Relaxed point defects in SrBaSi4 (Pnma)

Each is one defect in a periodic cell, named by the atoms that it adds and removes. Nearby atoms may have rearranged, and its site needn't be the most stable one. Unless it was free, the lattice is the bulk crystal's, which may come from another functional.

Si in place of one Ba atom (Ba7Si33Sr8, charge -4), relaxed in r2SCAN:
48
Lattice="8.7444 -6.6413 0 8.7444 6.6413 0 0 0 11.3686" pbc="T T T"
Si 6.958 -1.479 0.364
Si 6.996 4.995 0.447
Si 12.607 2.184 0.866
Ba 7.261 -4.919 1.088
Si 3.71 1.602 1.095
Si 10.97 0.499 1.58
Si 10.472 -3.803 1.69
Si 1.682 0.453 1.712
Si 10.441 2.809 1.652
Sr 13.092 -1.79 2.288
Sr 4.326 -1.608 2.274
Sr 8.64 -1.336 3.213
Sr 8.569 4.839 3.391
Si 6.158 -3.813 4.084
Si 14.923 0.43 4.083
Si 6.09 0.493 4.123
Si 6.135 2.839 4.137
Ba 11.708 1.645 4.61
Ba 2.938 1.637 4.677
Si 8.107 -4.994 4.825
Si 8.053 1.627 4.874
Si 11.314 -1.692 5.244
Si 2.545 -1.674 5.262
Si 6.057 1.648 6.227
Si 14.857 1.615 6.155
Si 9.313 -1.702 6.582
Si 9.314 4.94 6.633
Ba 5.744 -1.696 6.739
Ba 14.486 -1.697 6.874
Si 11.275 -2.887 7.321
Si 2.528 -0.501 7.345
Si 11.259 -0.489 7.309
Si 11.269 3.744 7.316
Sr 8.772 -5.034 8.057
Sr 8.753 1.618 8.125
Sr 13.146 1.654 9.162
Sr 4.607 1.588 9.317
Si 6.934 -0.561 9.426
Si 7.002 -2.99 9.767
Si 15.699 -0.393 9.774
Si 7.055 3.725 9.863
Si 5.006 -1.817 10.341
Ba 10.127 -1.651 10.334
Si 13.792 -1.712 10.416
Ba 10.179 4.916 10.381
Si 10.512 -5.01 11.016
Si 10.371 1.643 10.983
Si 7.696 0.849 11.164

Si in place of one Ba atom (Ba7Si33Sr8, charge +3, atomic moments summing to 0.4 μB), relaxed in r2SCAN:
48
Lattice="8.7444 -6.6413 0 8.7444 6.6413 0 0 0 11.3686" pbc="T T T"
Si 8.276 0.493 0.5
Si 8.283 2.81 0.485
Si 7.004 -1.662 0.567
Si 7.008 4.976 0.567
Ba 7.551 -4.987 1.124
Si 3.893 1.65 1.145
Si 10.417 0.477 1.557
Si 10.418 2.84 1.556
Si 10.611 -3.79 1.689
Si 1.862 0.464 1.693
Sr 13.029 -1.728 2.333
Sr 4.281 -1.596 2.335
Sr 8.688 -1.625 3.462
Sr 8.685 4.942 3.461
Si 6.166 -3.782 4.017
Si 14.907 0.46 4.01
Si 6.195 0.443 4.052
Si 6.197 2.874 4.06
Si 8.143 1.653 4.554
Ba 11.746 1.65 4.646
Si 8.13 -4.986 4.699
Ba 2.92 1.65 4.663
Si 2.683 -1.675 5.27
Si 11.426 -1.654 5.271
Si 6.108 1.656 6.083
Si 14.901 1.655 6.074
Ba 5.865 -1.674 6.738
Si 9.459 -1.676 6.667
Ba 14.603 -1.647 6.739
Si 9.461 4.991 6.668
Si 11.447 -2.856 7.316
Si 2.708 -0.476 7.317
Si 11.425 -0.466 7.326
Si 11.427 3.776 7.322
Sr 8.917 1.654 7.826
Sr 8.939 -4.988 7.911
Sr 13.232 1.655 9.067
Sr 4.588 1.655 9.201
Si 7.129 -0.446 9.772
Si 7.133 3.752 9.775
Si 7.156 -2.812 9.861
Si 15.907 -0.523 9.859
Ba 10.401 -1.76 10.268
Ba 10.405 5.077 10.267
Si 13.89 -1.779 10.468
Si 5.141 -1.545 10.469
Si 10.382 1.657 10.84
Si 10.685 -4.987 11.021

Si in place of one Ba atom (Ba7Si33Sr8, charge +1, atomic moments summing to 0.3 μB), relaxed in r2SCAN:
48
Lattice="8.7444 -6.6413 0 8.7444 6.6413 0 0 0 11.3686" pbc="T T T"
Si 8.284 0.487 0.516
Si 8.286 2.835 0.525
Si 7.029 -1.661 0.561
Si 7.031 4.984 0.564
Si 3.822 1.658 1
Ba 7.525 -4.983 1.087
Si 10.472 0.468 1.532
Si 10.483 2.85 1.524
Si 10.574 -3.793 1.665
Si 1.83 0.468 1.668
Sr 13.059 -1.787 2.336
Sr 4.314 -1.539 2.335
Sr 8.664 -1.55 3.428
Sr 8.661 4.864 3.424
Si 6.162 -3.784 4.016
Si 14.9 0.457 4.01
Si 6.194 0.483 4.079
Si 6.195 2.83 4.085
Ba 11.721 1.651 4.643
Si 8.128 -4.994 4.699
Ba 3.023 1.652 4.653
Si 8.141 1.653 4.769
Si 2.665 -1.663 5.26
Si 11.41 -1.667 5.264
Si 14.892 1.654 6.076
Si 6.172 1.652 6.179
Si 9.453 -1.674 6.669
Ba 14.619 -1.68 6.727
Ba 5.868 -1.645 6.729
Si 9.451 4.99 6.663
Si 11.434 -2.866 7.315
Si 2.688 -0.466 7.313
Si 11.424 -0.475 7.321
Si 11.418 3.783 7.314
Sr 8.91 -4.985 7.924
Sr 8.907 1.649 7.916
Sr 13.265 1.658 9.06
Sr 4.597 1.653 9.176
Si 7.136 -2.815 9.828
Si 15.878 -0.516 9.826
Si 7.134 -0.442 9.767
Si 7.142 3.749 9.771
Ba 10.403 -1.738 10.289
Ba 10.407 5.055 10.284
Si 13.893 -1.79 10.482
Si 5.143 -1.545 10.48
Si 10.434 1.652 10.842
Si 10.585 -4.987 10.976

Si in place of one Ba atom (Ba7Si33Sr8, charge -1, atomic moments summing to 0.3 μB), relaxed in r2SCAN:
48
Lattice="8.7444 -6.6413 0 8.7444 6.6413 0 0 0 11.3686" pbc="T T T"
Si 7.937 0.854 0.185
Si 7.021 4.968 0.434
Si 7.075 -1.586 0.455
Si 12.262 1.136 0.832
Ba 7.283 -5.001 1.06
Si 3.701 1.654 1.068
Si 10.701 2.882 1.518
Si 10.454 -3.778 1.69
Si 1.696 0.487 1.698
Si 10.05 0.626 1.695
Sr 13.074 -1.789 2.272
Sr 4.301 -1.519 2.274
Sr 8.553 -1.593 3.448
Sr 8.607 4.825 3.358
Si 6.099 -3.803 4.039
Si 14.873 0.439 4.058
Si 6.116 0.482 4.109
Si 6.135 2.829 4.119
Ba 11.667 1.639 4.595
Si 8.067 -4.977 4.749
Ba 2.953 1.657 4.664
Si 8.066 1.634 4.821
Si 2.592 -1.665 5.248
Si 11.319 -1.672 5.264
Si 14.821 1.655 6.107
Si 6.077 1.646 6.206
Si 9.353 4.991 6.612
Si 9.35 -1.684 6.653
Ba 5.756 -1.658 6.752
Ba 14.52 -1.683 6.81
Si 11.328 -2.861 7.336
Si 2.58 -0.472 7.316
Si 11.299 -0.468 7.32
Si 11.299 3.781 7.31
Sr 8.809 -4.994 7.965
Sr 8.802 1.676 7.974
Sr 13.179 1.662 9.113
Sr 4.574 1.674 9.28
Si 7.091 -0.52 9.637
Si 7.033 -2.908 9.805
Si 15.709 -0.421 9.751
Si 7.081 3.772 9.793
Ba 10.146 5.051 10.319
Ba 10.323 -1.676 10.365
Si 13.818 -1.713 10.419
Si 5.104 -1.565 10.46
Si 10.304 1.7 10.882
Si 10.49 -4.974 11.007

Si in place of one Ba atom (Ba7Si33Sr8, charge -3, atomic moments summing to 0.3 μB), relaxed in r2SCAN:
48
Lattice="8.7444 -6.6413 0 8.7444 6.6413 0 0 0 11.3686" pbc="T T T"
Si 7.039 -1.444 0.379
Si 7.008 5.012 0.439
Si 12.566 1.858 1.033
Ba 7.32 -4.916 1.08
Si 3.746 1.611 1.06
Si 10.46 2.812 1.648
Si 10.506 -3.808 1.68
Si 1.729 0.452 1.688
Si 10.713 0.465 1.66
Sr 4.316 -1.649 2.232
Sr 13.075 -1.736 2.264
Sr 8.617 -1.455 3.324
Sr 8.577 4.85 3.392
Si 6.136 -3.821 4.067
Si 14.903 0.427 4.071
Si 6.103 0.485 4.097
Si 6.127 2.832 4.103
Ba 11.668 1.636 4.646
Ba 2.952 1.642 4.664
Si 8.093 -5.001 4.798
Si 8.053 1.637 4.837
Si 2.572 -1.671 5.26
Si 11.336 -1.695 5.261
Si 14.838 1.62 6.137
Si 6.06 1.65 6.199
Si 9.338 -1.708 6.61
Si 9.338 4.962 6.632
Ba 5.761 -1.695 6.726
Ba 14.503 -1.692 6.856
Si 11.305 -2.891 7.331
Si 2.555 -0.488 7.34
Si 11.28 -0.491 7.324
Si 11.287 3.76 7.32
Sr 8.776 -5.013 8.03
Sr 8.764 1.637 8.05
Sr 13.135 1.673 9.223
Sr 4.615 1.622 9.273
Si 6.997 -0.547 9.411
Si 7.007 -2.968 9.774
Si 15.709 -0.374 9.764
Si 7.068 3.746 9.846
Ba 10.193 -1.691 10.332
Si 5.075 -1.683 10.372
Si 13.809 -1.694 10.407
Ba 10.166 4.951 10.373
Si 10.53 -5.006 10.998
Si 10.118 1.579 11.021
Si 7.609 0.963 11.179

Si in place of one Sr atom (Ba8Si33Sr7, charge +2), loosely relaxed in r2SCAN:
48
Lattice="8.7444 -6.6413 0 8.7444 6.6413 0 0 0 11.3686" pbc="T T T"
Si 7.107 5.085 0.225
Si 6.926 -1.633 0.469
Ba 7.36 -4.948 0.994
Ba 7.348 1.675 1.043
Si 12.539 1.676 1.074
Si 3.763 1.804 1.078
Si 10.51 -3.693 1.724
Si 10.549 0.495 1.701
Si 10.572 2.88 1.706
Si 1.823 0.568 1.757
Sr 13.057 -1.592 2.198
Sr 4.298 -1.553 2.315
Sr 8.622 4.975 3.233
Sr 8.713 -1.57 3.425
Si 6.316 0.493 4.106
Si 6.138 2.859 4.06
Si 14.983 0.401 4.155
Si 6.587 -3.886 4.428
Ba 11.729 1.718 4.67
Ba 3.016 1.769 4.68
Si 8.373 -5.365 4.806
Si 8.156 1.886 4.896
Si 11.322 -1.556 5.253
Si 2.493 -1.536 5.289
Si 6.125 1.667 6.153
Si 15.087 1.374 6.343
Si 9.226 4.444 6.335
Si 9.341 -1.532 6.617
Ba 14.272 -1.812 6.724
Ba 5.882 -1.66 6.857
Si 17.16 0.025 7.159
Si 11.202 -2.797 7.303
Si 2.089 -0.353 7.306
Si 11.342 -0.391 7.323
Si 11.208 3.939 7.472
Sr 8.837 1.559 8.076
Sr 4.366 1.697 9.158
Sr 13.213 1.683 9.181
Si 15.881 -0.443 9.451
Si 7.012 3.781 9.643
Si 6.908 -2.834 9.786
Si 6.948 -0.444 9.792
Si 13.844 -1.538 10.198
Ba 10.122 -1.698 10.285
Si 4.96 -1.579 10.446
Ba 10.257 5.059 10.488
Si 10.521 -4.921 11.05
Si 10.583 1.688 11.025

Si in place of one Sr atom (Ba8Si33Sr7, charge +4), loosely relaxed in r2SCAN:
48
Lattice="8.7444 -6.6413 0 8.7444 6.6413 0 0 0 11.3686" pbc="T T T"
Si 6.747 -1.636 0.364
Si 6.918 4.93 0.413
Ba 7.099 -5.019 0.873
Si 12.483 1.625 1.021
Ba 7.249 1.669 1.08
Si 3.554 1.631 1.345
Si 10.529 0.409 1.637
Si 10.512 2.796 1.685
Si 10.331 -3.779 1.933
Si 1.61 0.4 1.935
Sr 4.254 -1.687 2.309
Sr 13.065 -1.725 2.27
Sr 8.564 -1.495 3.195
Sr 8.773 4.761 3.581
Si 8.798 -4.803 3.841
Si 6.517 -3.795 4.114
Si 6.199 0.454 4.135
Si 6.319 2.825 4.17
Si 15.591 0.521 4.295
Ba 11.856 1.552 4.556
Ba 3.254 1.583 4.746
Si 8.2 1.479 4.923
Si 11.397 -1.695 5.2
Si 2.801 -1.733 5.453
Si 8.806 -3.721 5.985
Si 9.279 -1.234 6.213
Si 6.183 1.632 6.229
Si 6.732 -4.86 6.31
Ba 14.586 -1.66 6.808
Ba 5.855 -1.637 6.808
Si 9.324 4.797 6.958
Si 10.915 -3.039 7.124
Si 2.38 -0.427 7.335
Si 11.29 3.553 7.301
Si 11.217 -0.691 7.389
Sr 8.787 1.613 8.123
Sr 13.238 1.569 9.129
Sr 4.272 1.69 9.26
Si 6.79 -2.826 9.71
Si 15.653 -0.528 9.726
Si 6.847 -0.411 9.722
Si 6.92 3.7 9.758
Si 4.805 -1.526 10.243
Ba 10.012 -1.787 10.365
Si 13.678 -1.765 10.375
Ba 10.031 5.02 10.469
Si 10.534 1.634 10.985
Si 10.318 -5.016 11.281

Si in place of one Sr atom (Ba8Si33Sr7, charge -2), relaxed in r2SCAN:
48
Lattice="8.7444 -6.6413 0 8.7444 6.6413 0 0 0 11.3686" pbc="T T T"
Si 6.923 -1.62 0.461
Si 6.922 4.947 0.459
Si 3.745 1.669 0.975
Si 12.507 1.655 0.984
Ba 7.357 -4.983 1.069
Ba 7.296 1.662 1.056
Si 10.521 0.463 1.602
Si 10.526 2.86 1.601
Si 10.529 -3.783 1.661
Si 1.792 0.475 1.663
Sr 13.009 -1.662 2.328
Sr 4.267 -1.649 2.325
Sr 8.672 -1.639 3.388
Sr 8.67 4.97 3.382
Si 6.181 0.468 4.077
Si 6.183 2.855 4.081
Si 6.371 -3.805 4.282
Si 15.04 0.464 4.279
Si 8.4 -5.057 4.605
Ba 3.023 1.66 4.566
Ba 11.745 1.663 4.587
Si 8.139 1.659 4.78
Si 2.593 -1.698 5.255
Si 11.329 -1.616 5.262
Si 6.16 1.658 6.138
Si 6.673 -4.999 6.377
Si 9.323 4.712 6.544
Si 9.315 -1.381 6.559
Ba 14.435 -1.685 6.833
Ba 5.715 -1.635 6.828
Si 9.341 -5.002 7.066
Si 10.918 -3.056 7.187
Si 2.205 -0.274 7.194
Si 11.328 -0.404 7.34
Si 11.328 3.741 7.346
Sr 8.853 1.666 7.995
Sr 4.343 1.664 9.089
Sr 13.216 1.658 9.063
Si 6.843 -2.855 9.79
Si 6.935 -0.46 9.758
Si 15.607 -0.465 9.78
Si 6.927 3.78 9.761
Ba 10.085 -1.775 10.219
Ba 10.08 5.106 10.233
Si 13.683 -1.738 10.473
Si 4.936 -1.553 10.48
Si 10.564 1.661 10.923
Si 10.521 -4.977 10.972

Si in place of one Sr atom (Ba8Si33Sr7, charge -4), loosely relaxed in r2SCAN:
48
Lattice="8.7444 -6.6413 0 8.7444 6.6413 0 0 0 11.3686" pbc="T T T"
Si 6.914 -1.638 0.461
Si 6.912 4.918 0.482
Si 12.478 1.672 0.904
Ba 7.304 -4.987 1.041
Si 3.685 1.661 1.019
Ba 7.3 1.652 1.058
Si 10.518 0.485 1.598
Si 10.513 2.881 1.571
Si 1.731 0.475 1.737
Si 10.514 -3.791 1.82
Sr 4.239 -1.67 2.305
Sr 12.984 -1.691 2.36
Sr 8.685 4.962 3.446
Sr 8.683 -1.683 3.487
Si 6.116 -3.815 4.01
Si 6.161 0.463 4.072
Si 14.988 0.456 4.052
Si 6.2 2.85 4.099
Ba 11.744 1.631 4.601
Ba 2.948 1.569 4.678
Si 8.159 1.627 4.733
Si 8.145 -4.906 4.873
Si 2.697 -1.767 5.181
Si 11.375 -1.701 5.378
Si 6.19 1.629 6.144
Si 14.89 1.646 6.111
Si 9.479 5.555 6.51
Ba 5.9 -1.749 6.707
Si 9.396 -1.611 6.718
Ba 14.453 -1.667 6.82
Si 3.026 -0.55 7.275
Si 11.08 3.764 7.269
Si 11.101 -3.118 7.368
Si 11.35 -0.376 7.353
Si 10.061 -5.581 7.619
Sr 8.85 1.609 7.992
Sr 13.122 1.7 8.993
Sr 4.324 1.6 9.1
Si 6.812 -2.859 9.782
Si 6.93 -0.467 9.757
Si 15.46 -0.489 9.821
Si 6.934 3.76 9.763
Ba 9.99 5.214 10.149
Ba 10.097 -1.758 10.262
Si 13.645 -1.889 10.537
Si 4.925 -1.537 10.473
Si 10.503 1.663 10.896
Si 10.431 -4.912 11.073

Si in place of one Sr atom (Ba8Si33Sr7, charge +1, atomic moments summing to 0.4 μB), relaxed in r2SCAN:
48
Lattice="8.7444 -6.6413 0 8.7444 6.6413 0 0 0 11.3686" pbc="T T T"
Si 7.084 5.074 0.287
Si 6.928 -1.619 0.463
Ba 7.377 -4.947 0.997
Ba 7.344 1.685 1.059
Si 12.544 1.676 1.066
Si 3.778 1.787 1.072
Si 10.528 -3.701 1.717
Si 10.554 0.496 1.696
Si 1.833 0.562 1.737
Si 10.576 2.883 1.7
Sr 13.068 -1.602 2.218
Sr 4.309 -1.568 2.327
Sr 8.63 5 3.255
Sr 8.707 -1.583 3.427
Si 6.299 0.487 4.095
Si 6.127 2.857 4.067
Si 14.987 0.417 4.16
Si 6.552 -3.862 4.377
Ba 11.744 1.707 4.673
Ba 3.003 1.756 4.681
Si 8.366 -5.315 4.823
Si 8.145 1.89 4.889
Si 2.491 -1.565 5.294
Si 11.325 -1.557 5.254
Si 6.127 1.66 6.149
Si 15.099 1.42 6.33
Si 9.201 4.378 6.307
Si 9.34 -1.535 6.621
Ba 14.318 -1.793 6.74
Ba 5.841 -1.661 6.85
Si 17.114 -0.023 7.152
Si 11.206 -2.8 7.298
Si 2.083 -0.354 7.31
Si 11.341 -0.394 7.325
Si 11.21 3.911 7.433
Sr 8.83 1.579 8.067
Sr 4.372 1.703 9.139
Sr 13.229 1.682 9.166
Si 15.903 -0.445 9.497
Si 7.018 3.783 9.678
Si 6.902 -2.825 9.782
Si 6.942 -0.434 9.781
Si 13.855 -1.527 10.238
Ba 10.123 -1.699 10.283
Si 4.959 -1.566 10.454
Ba 10.236 5.073 10.467
Si 10.549 -4.918 11.035
Si 10.588 1.691 11.019

Si in place of one Sr atom (Ba8Si33Sr7, charge -1, atomic moments summing to 0.4 μB), relaxed in r2SCAN:
48
Lattice="8.7444 -6.6413 0 8.7444 6.6413 0 0 0 11.3686" pbc="T T T"
Si 6.921 -1.625 0.46
Si 6.922 4.952 0.458
Ba 7.331 -4.981 1.031
Si 3.731 1.663 1.014
Si 12.509 1.653 0.997
Ba 7.293 1.661 1.061
Si 10.521 0.464 1.612
Si 10.528 2.859 1.611
Si 10.512 -3.781 1.668
Si 1.768 0.468 1.669
Sr 13.008 -1.667 2.314
Sr 4.266 -1.647 2.313
Sr 8.662 -1.621 3.388
Sr 8.662 4.944 3.384
Si 6.187 0.467 4.086
Si 6.187 2.855 4.089
Si 6.359 -3.793 4.299
Si 15.072 0.459 4.29
Si 8.392 -5.015 4.499
Ba 3.08 1.658 4.555
Ba 11.717 1.658 4.579
Si 8.139 1.66 4.795
Si 2.57 -1.69 5.267
Si 11.31 -1.629 5.272
Si 6.157 1.659 6.147
Si 6.733 -4.997 6.372
Si 9.299 -1.369 6.564
Si 9.302 4.699 6.554
Si 9.34 -4.999 6.842
Ba 14.438 -1.694 6.846
Ba 5.711 -1.622 6.844
Si 10.928 -3.018 7.213
Si 2.203 -0.308 7.217
Si 11.325 -0.411 7.345
Si 11.323 3.74 7.345
Sr 8.838 1.662 8.011
Sr 4.352 1.662 9.115
Sr 13.235 1.659 9.086
Si 6.865 -2.844 9.779
Si 6.935 -0.452 9.766
Si 15.622 -0.474 9.771
Si 6.931 3.775 9.767
Ba 10.092 -1.743 10.258
Ba 10.092 5.072 10.264
Si 13.686 -1.732 10.468
Si 4.939 -1.566 10.471
Si 10.571 1.661 10.936
Si 10.508 -4.978 10.986

Si in place of one Sr atom (Ba8Si33Sr7, charge -3, atomic moments summing to 0.3 μB), loosely relaxed in r2SCAN:
48
Lattice="8.7444 -6.6413 0 8.7444 6.6413 0 0 0 11.3686" pbc="T T T"
Si 6.924 -1.63 0.461
Si 6.923 4.934 0.466
Si 12.487 1.656 0.948
Si 3.717 1.656 1.033
Ba 7.319 -4.984 1.054
Ba 7.306 1.654 1.059
Si 10.507 0.479 1.613
Si 10.522 2.874 1.594
Si 10.515 -3.787 1.746
Si 1.755 0.47 1.715
Sr 4.271 -1.685 2.319
Sr 12.999 -1.674 2.34
Sr 8.669 4.963 3.414
Sr 8.674 -1.681 3.466
Si 6.225 -3.818 4.091
Si 15.016 0.444 4.113
Si 6.194 0.465 4.085
Si 6.182 2.849 4.088
Ba 2.983 1.617 4.633
Ba 11.772 1.62 4.613
Si 8.158 1.67 4.758
Si 8.207 -5.008 5.01
Si 2.65 -1.762 5.198
Si 11.349 -1.683 5.341
Si 6.181 1.649 6.146
Si 14.891 1.638 6.172
Si 9.413 5.22 6.571
Si 9.352 -1.562 6.67
Ba 5.818 -1.712 6.772
Ba 14.441 -1.664 6.814
Si 2.808 -0.45 7.213
Si 11.048 -3.087 7.315
Si 11.209 3.749 7.309
Si 9.758 -5.497 7.385
Si 11.333 -0.412 7.356
Sr 8.861 1.644 7.984
Sr 13.149 1.665 9.036
Sr 4.344 1.648 9.107
Si 6.829 -2.861 9.79
Si 6.933 -0.464 9.759
Si 15.554 -0.468 9.793
Si 6.939 3.776 9.756
Ba 10.092 -1.759 10.247
Ba 10.043 5.17 10.175
Si 13.674 -1.795 10.495
Si 4.934 -1.549 10.481
Si 10.522 1.662 10.917
Si 10.492 -4.952 11.036

One Sr vacancy (Ba16Si64Sr15, charge -2), relaxed in r2SCAN:
95
Lattice="-8.7444 0 11.3686 -8.7444 0 -11.3686 -8.7444 -13.2826 0" pbc="T T T"
Si -15.696 -10.43 -9.732
Sr -13.227 -8.282 -9.086
Sr -8.833 -1.646 -7.936
Si -20.086 -12.809 -7.33
Si -11.34 -6.172 -7.309
Si -11.334 -3.777 -7.322
Ba -14.514 -4.948 -6.78
Ba -14.618 -11.618 -6.67
Si -18.119 -11.624 -6.563
Si -9.373 -4.977 -6.64
Si -14.85 -8.242 -6.127
Si -6.103 -1.724 -6.131
Si -11.347 -4.966 -5.259
Si -20.072 -11.623 -5.247
Si -16.823 -8.252 -4.746
Si -8.076 -1.704 -4.749
Ba -11.734 -8.3 -4.613
Ba -11.675 -1.623 -4.609
Si -14.889 -9.437 -4.065
Si -14.853 -7.033 -4.087
Si -6.108 -2.927 -4.087
Si -6.14 -0.524 -4.072
Si -14.885 -2.849 -4.039
Sr -17.396 -4.993 -3.427
Sr -8.651 -4.967 -3.429
Sr -21.747 -11.624 -2.284
Sr -13.095 -11.624 -2.27
Sr -13.032 -4.984 -2.263
Si -19.354 -9.491 -1.606
Si -10.537 -9.504 -1.631
Si -19.297 -7.094 -1.618
Si -10.531 -7.111 -1.641
Si -10.549 -2.868 -1.618
Si -10.606 -0.47 -1.61
Si -1.792 -0.457 -1.634
Ba -16.169 -8.388 -1.161
Ba -7.421 -1.566 -1.164
Ba -7.352 -8.287 -1.067
Ba -16.096 -1.665 -1.068
Si -12.497 -8.301 -0.945
Si -21.277 -8.228 -0.904
Si -12.531 -1.734 -0.906
Si -3.752 -1.66 -0.946
Si -24.462 -11.624 -0.428
Si -15.709 -11.624 -0.387
Si -15.734 -5.028 -0.439
Si -6.99 -4.94 -0.439
Si -19.293 -8.273 0.448
Si -10.512 -8.301 0.423
Si -10.547 -1.686 0.446
Si -1.768 -1.659 0.422
Si -22.481 -11.622 0.937
Si -13.767 -5.019 0.947
Si -5.023 -4.944 0.947
Si -13.736 -11.622 1
Ba -18.874 -11.628 1.052
Ba -10.139 -11.629 1.107
Ba -18.906 -4.991 1.073
Ba -10.162 -4.982 1.073
Si -24.439 -12.816 1.639
Si -15.734 -6.22 1.617
Si -6.983 -6.144 1.622
Si -15.728 -3.82 1.62
Si -6.99 -3.745 1.615
Si -15.697 -12.817 1.675
Si -15.698 -10.429 1.674
Sr -13.205 -8.333 2.269
Sr -13.225 -1.679 2.281
Sr -4.46 -1.63 2.267
Sr -17.589 -8.314 3.426
Sr -8.834 -8.32 3.434
Sr -8.844 -1.651 3.424
Si -20.112 -12.816 4.049
Si -20.112 -10.43 4.048
Si -11.342 -10.436 4.037
Si -11.334 -6.187 4.049
Si -11.336 -3.792 4.056
Ba -14.463 -11.62 4.629
Ba -14.514 -5.009 4.59
Si -18.142 -11.624 4.734
Si -9.372 -4.992 4.728
Si -14.877 -8.31 5.271
Si -6.132 -1.657 5.269
Si -20.118 -11.621 6.111
Si -11.345 -4.995 6.109
Si -16.858 -8.288 6.637
Si -8.113 -1.669 6.635
Ba -11.673 -8.35 6.762
Ba -11.732 -1.671 6.756
Si -14.905 -9.503 7.329
Si -14.884 -7.113 7.329
Si -6.159 -0.459 7.325
Sr -17.413 -11.622 7.948
Sr -13.033 -4.979 9.106
Si -10.531 -2.851 9.729
